Relaxed structures from a DFT study of one N2 molecule on free-standing monolayer 1H-MoS2 with one S vacancy in the upper face

They can include metastable forms, forms that only their symmetry keeps from distorting, and reference structures, such as a clean host or a free molecule. Many lattices were held, and may come from another functional. Learned potentials proposed many of the starting structures, and made any amorphous part.

A sheet (27 Mo, 2 N and 53 S atoms), relaxed in r2SCAN+rVV10:
82
Lattice="14.2902 8.2505 0 -14.2902 8.2505 0 0 0 17" pbc="T T F"
S -0.01 0.004 5.562
S -1.612 2.736 5.624
S 1.593 2.736 5.624
S -11.131 8.276 5.623
S 11.113 8.277 5.624
S 1.557 13.75 5.623
S -1.574 13.75 5.624
S -4.775 2.756 5.677
S 4.758 2.756 5.678
S -9.535 5.503 5.666
S -6.359 5.506 5.685
S -3.187 5.501 5.681
S -0.008 5.504 5.667
S 3.17 5.499 5.682
S 6.342 5.505 5.687
S 9.518 5.504 5.667
S -7.949 8.259 5.681
S -4.771 8.255 5.693
S -1.597 8.254 5.687
S 1.581 8.253 5.687
S 4.755 8.253 5.693
S 7.933 8.258 5.681
S -6.358 11.003 5.687
S -3.179 11.004 5.682
S -0.009 11 5.678
S 3.163 11.003 5.681
S 6.341 11.002 5.686
Mo -1.544 0.89 7.141
Mo 1.526 0.889 7.139
Mo -0.008 14.732 7.139
Mo -0.009 3.632 7.189
Mo -6.359 3.67 7.242
Mo -3.175 3.653 7.227
Mo 3.157 3.651 7.228
Mo 6.342 3.67 7.244
Mo -11.156 6.439 7.188
Mo -7.957 6.425 7.236
Mo -4.77 6.416 7.247
Mo -1.595 6.41 7.237
Mo 1.578 6.41 7.237
Mo 4.753 6.415 7.248
Mo 7.94 6.425 7.237
Mo 11.139 6.44 7.189
Mo -9.556 9.171 7.226
Mo -6.365 9.171 7.248
Mo -3.18 9.175 7.248
Mo -0.008 9.172 7.243
Mo 3.164 9.174 7.248
Mo 6.348 9.171 7.247
Mo 9.539 9.172 7.227
Mo -4.763 11.927 7.237
Mo -1.585 11.939 7.227
Mo 1.569 11.938 7.226
Mo 4.747 11.927 7.236
S -1.548 2.671 8.745
S 1.528 2.668 8.746
S -11.22 8.253 8.744
S 11.203 8.254 8.746
S -1.547 13.842 8.746
S 1.532 13.839 8.744
S -4.759 2.746 8.793
S 4.741 2.745 8.794
S -9.574 5.526 8.774
S -6.368 5.505 8.8
S -3.174 5.482 8.797
S -0.008 5.459 8.775
S 3.156 5.481 8.797
S 6.352 5.505 8.802
S 9.558 5.526 8.775
S -1.593 8.246 8.802
S 1.577 8.246 8.801
S -7.972 8.255 8.797
S -4.772 8.254 8.806
S 4.755 8.254 8.807
S 7.955 8.256 8.797
S -6.354 11.011 8.801
S -3.17 11.025 8.797
S -0.008 11.021 8.794
S 3.154 11.025 8.796
S 6.337 11.011 8.8
N -0.106 0.146 11.085
N -13.528 7.822 11.438

A sheet (27 Mo, 2 N and 53 S atoms, net moment 2 μB), relaxed in r2SCAN+rVV10:
82
Lattice="14.2902 8.2505 0 -14.2902 8.2505 0 0 0 17" pbc="T T F"
S -1.594 2.747 6.499
S 1.594 2.747 6.499
S -6.352 5.493 6.529
S -3.177 5.492 6.527
S 0 5.494 6.522
S 3.178 5.493 6.527
S 6.351 5.493 6.53
S -11.108 8.247 6.499
S -7.939 8.244 6.527
S -4.764 8.242 6.533
S -1.589 8.242 6.53
S 1.589 8.242 6.53
S 4.764 8.243 6.533
S 7.938 8.244 6.527
S 11.108 8.247 6.499
S -9.525 10.993 6.524
S -6.35 10.992 6.53
S -3.174 10.991 6.528
S 0 10.991 6.526
S 3.174 10.991 6.528
S 6.35 10.992 6.53
S 9.525 10.993 6.524
S -4.764 13.742 6.521
S -1.587 13.735 6.5
S 1.588 13.735 6.5
S 4.764 13.742 6.521
S 0 16.494 6.467
Mo -12.713 9.154 8.033
Mo 12.713 9.154 8.033
Mo 0 14.672 8.033
Mo 0 3.647 8.067
Mo -3.171 3.652 8.08
Mo 3.171 3.652 8.08
Mo -7.943 6.41 8.085
Mo -4.764 6.407 8.09
Mo -1.587 6.405 8.086
Mo 1.587 6.405 8.086
Mo 4.764 6.407 8.09
Mo 7.943 6.41 8.086
Mo -9.535 9.158 8.08
Mo -6.353 9.16 8.09
Mo -3.174 9.16 8.091
Mo 0 9.159 8.089
Mo 3.174 9.16 8.091
Mo 6.353 9.16 8.09
Mo 9.535 9.158 8.08
Mo -7.939 11.909 8.088
Mo -4.76 11.912 8.086
Mo -1.584 11.917 8.081
Mo 1.584 11.917 8.081
Mo 4.76 11.912 8.086
Mo 7.939 11.909 8.087
Mo -3.164 14.666 8.067
Mo 3.164 14.666 8.067
N 0.001 16.494 9.335
S -1.574 2.712 9.623
S 1.574 2.712 9.623
S -6.355 5.492 9.647
S -3.173 5.483 9.645
S 0 5.475 9.638
S 3.172 5.483 9.645
S 6.355 5.492 9.647
S -11.149 8.247 9.623
S -7.949 8.243 9.645
S -4.764 8.242 9.65
S -1.586 8.239 9.648
S 1.587 8.239 9.648
S 4.764 8.242 9.649
S 7.949 8.243 9.645
S 11.149 8.247 9.623
S -9.533 10.989 9.642
S -6.35 10.996 9.648
S -3.17 11 9.645
S 0 10.999 9.643
S 3.17 11 9.645
S 6.35 10.996 9.648
S 9.533 10.989 9.642
S -4.748 13.752 9.638
S -1.568 13.772 9.624
S 1.568 13.772 9.624
S 4.748 13.752 9.638
N 0.001 16.497 10.533

A sheet (27 Mo, 2 N and 53 S atoms), relaxed in r2SCAN+rVV10:
82
Lattice="14.2902 8.2505 0 -14.2902 8.2505 0 0 0 17" pbc="T T F"
S 0.006 0.002 5.257
S -1.597 2.736 5.322
S 1.61 2.737 5.321
S -11.114 8.275 5.321
S 11.127 8.275 5.322
S -1.559 13.748 5.322
S 1.572 13.748 5.322
S -4.76 2.755 5.378
S 4.774 2.755 5.376
S -9.519 5.502 5.366
S -6.344 5.504 5.387
S -3.172 5.499 5.382
S 0.006 5.505 5.366
S 3.185 5.5 5.381
S 6.357 5.505 5.386
S 9.532 5.502 5.367
S -7.933 8.257 5.381
S -4.757 8.253 5.394
S -1.584 8.253 5.387
S 1.596 8.253 5.387
S 4.77 8.253 5.394
S 7.947 8.258 5.382
S -6.343 11.002 5.386
S -3.164 11.002 5.381
S 0.006 10.999 5.377
S 3.178 11.002 5.382
S 6.357 11.002 5.387
Mo -1.528 0.888 6.836
Mo 1.541 0.889 6.835
Mo 0.006 14.732 6.836
Mo 0.007 3.632 6.887
Mo -6.344 3.669 6.944
Mo -3.159 3.651 6.927
Mo 3.172 3.651 6.925
Mo 6.357 3.669 6.943
Mo -11.141 6.439 6.886
Mo -7.942 6.424 6.937
Mo -4.755 6.415 6.949
Mo -1.58 6.41 6.937
Mo 1.593 6.409 6.937
Mo 4.768 6.415 6.948
Mo 7.955 6.424 6.937
Mo 11.154 6.439 6.887
Mo -9.541 9.17 6.925
Mo -6.35 9.17 6.948
Mo -3.166 9.174 6.948
Mo 0.006 9.171 6.943
Mo 3.179 9.174 6.948
Mo 6.363 9.17 6.949
Mo 9.554 9.17 6.927
Mo -4.749 11.926 6.937
Mo -1.57 11.938 6.927
Mo 1.583 11.938 6.926
Mo 4.762 11.926 6.937
S -1.53 2.666 8.443
S 1.544 2.667 8.442
S -11.207 8.253 8.441
S 11.221 8.252 8.444
S -1.532 13.84 8.444
S 1.546 13.841 8.443
S -4.742 2.744 8.494
S 4.755 2.744 8.492
S -9.56 5.526 8.474
S -6.354 5.504 8.502
S -3.158 5.48 8.498
S 0.007 5.457 8.474
S 3.171 5.48 8.496
S 6.366 5.504 8.501
S 9.573 5.526 8.474
S -1.578 8.245 8.502
S 1.591 8.245 8.501
S -7.958 8.255 8.497
S -4.757 8.253 8.507
S 4.769 8.253 8.507
S 7.971 8.254 8.498
S -6.34 11.01 8.501
S -3.156 11.024 8.497
S 0.007 11.02 8.493
S 3.168 11.025 8.497
S 6.352 11.01 8.502
N 0.002 0.048 10.713
N 13.969 8.091 11.743

A sheet (27 Mo, 2 N and 53 S atoms), relaxed in r2SCAN+rVV10:
82
Lattice="14.2902 8.2505 0 -14.2902 8.2505 0 0 0 17" pbc="T T F"
S 0.01 0.006 5.541
S -1.593 2.739 5.603
S 1.612 2.738 5.603
S -9.517 5.505 5.645
S 0.009 5.507 5.647
S 9.535 5.505 5.646
S -11.113 8.278 5.602
S 11.131 8.278 5.602
S -1.556 13.752 5.602
S 1.575 13.752 5.602
S -4.757 2.758 5.658
S 4.776 2.758 5.656
S -6.341 5.507 5.666
S -3.169 5.502 5.662
S 3.187 5.502 5.661
S 6.36 5.508 5.665
S -7.931 8.26 5.659
S -4.754 8.255 5.672
S -1.58 8.255 5.667
S 1.598 8.256 5.667
S 4.772 8.256 5.672
S 7.95 8.261 5.66
S -6.341 11.005 5.665
S -3.162 11.005 5.661
S 0.009 11.002 5.658
S 3.179 11.005 5.661
S 6.359 11.005 5.666
Mo -1.526 0.891 7.118
Mo 1.545 0.892 7.119
Mo 0.009 14.734 7.118
Mo 0.01 3.634 7.169
Mo -6.341 3.672 7.223
Mo -3.156 3.654 7.207
Mo 3.175 3.654 7.206
Mo 6.36 3.672 7.222
Mo -11.138 6.442 7.167
Mo -7.939 6.427 7.215
Mo -4.752 6.418 7.228
Mo -1.577 6.412 7.217
Mo 1.596 6.412 7.217
Mo 4.771 6.418 7.227
Mo 7.958 6.427 7.216
Mo 11.156 6.441 7.168
Mo -9.538 9.174 7.205
Mo -6.347 9.173 7.226
Mo -3.164 9.177 7.227
Mo 0.009 9.174 7.223
Mo 3.181 9.177 7.228
Mo 6.365 9.173 7.227
Mo 9.557 9.173 7.206
Mo -4.746 11.929 7.216
Mo -1.568 11.94 7.206
Mo 1.586 11.941 7.207
Mo 4.764 11.929 7.216
S -1.528 2.67 8.725
S 1.548 2.671 8.725
S -11.201 8.256 8.723
S 11.221 8.255 8.723
S -1.531 13.841 8.723
S 1.549 13.844 8.724
S -4.74 2.747 8.773
S 4.759 2.747 8.772
S -9.557 5.529 8.753
S -6.351 5.507 8.78
S -3.155 5.483 8.777
S 0.009 5.46 8.755
S 3.174 5.484 8.776
S 6.369 5.507 8.78
S 9.574 5.528 8.755
S -1.576 8.248 8.781
S 1.594 8.248 8.781
S -7.954 8.258 8.775
S -4.755 8.256 8.786
S 4.772 8.256 8.786
S 7.973 8.257 8.776
S -6.337 11.013 8.78
S -3.153 11.027 8.776
S 0.009 11.023 8.773
S 3.171 11.028 8.777
S 6.355 11.013 8.78
N -14.088 8.28 11.058
N 13.551 7.877 11.459
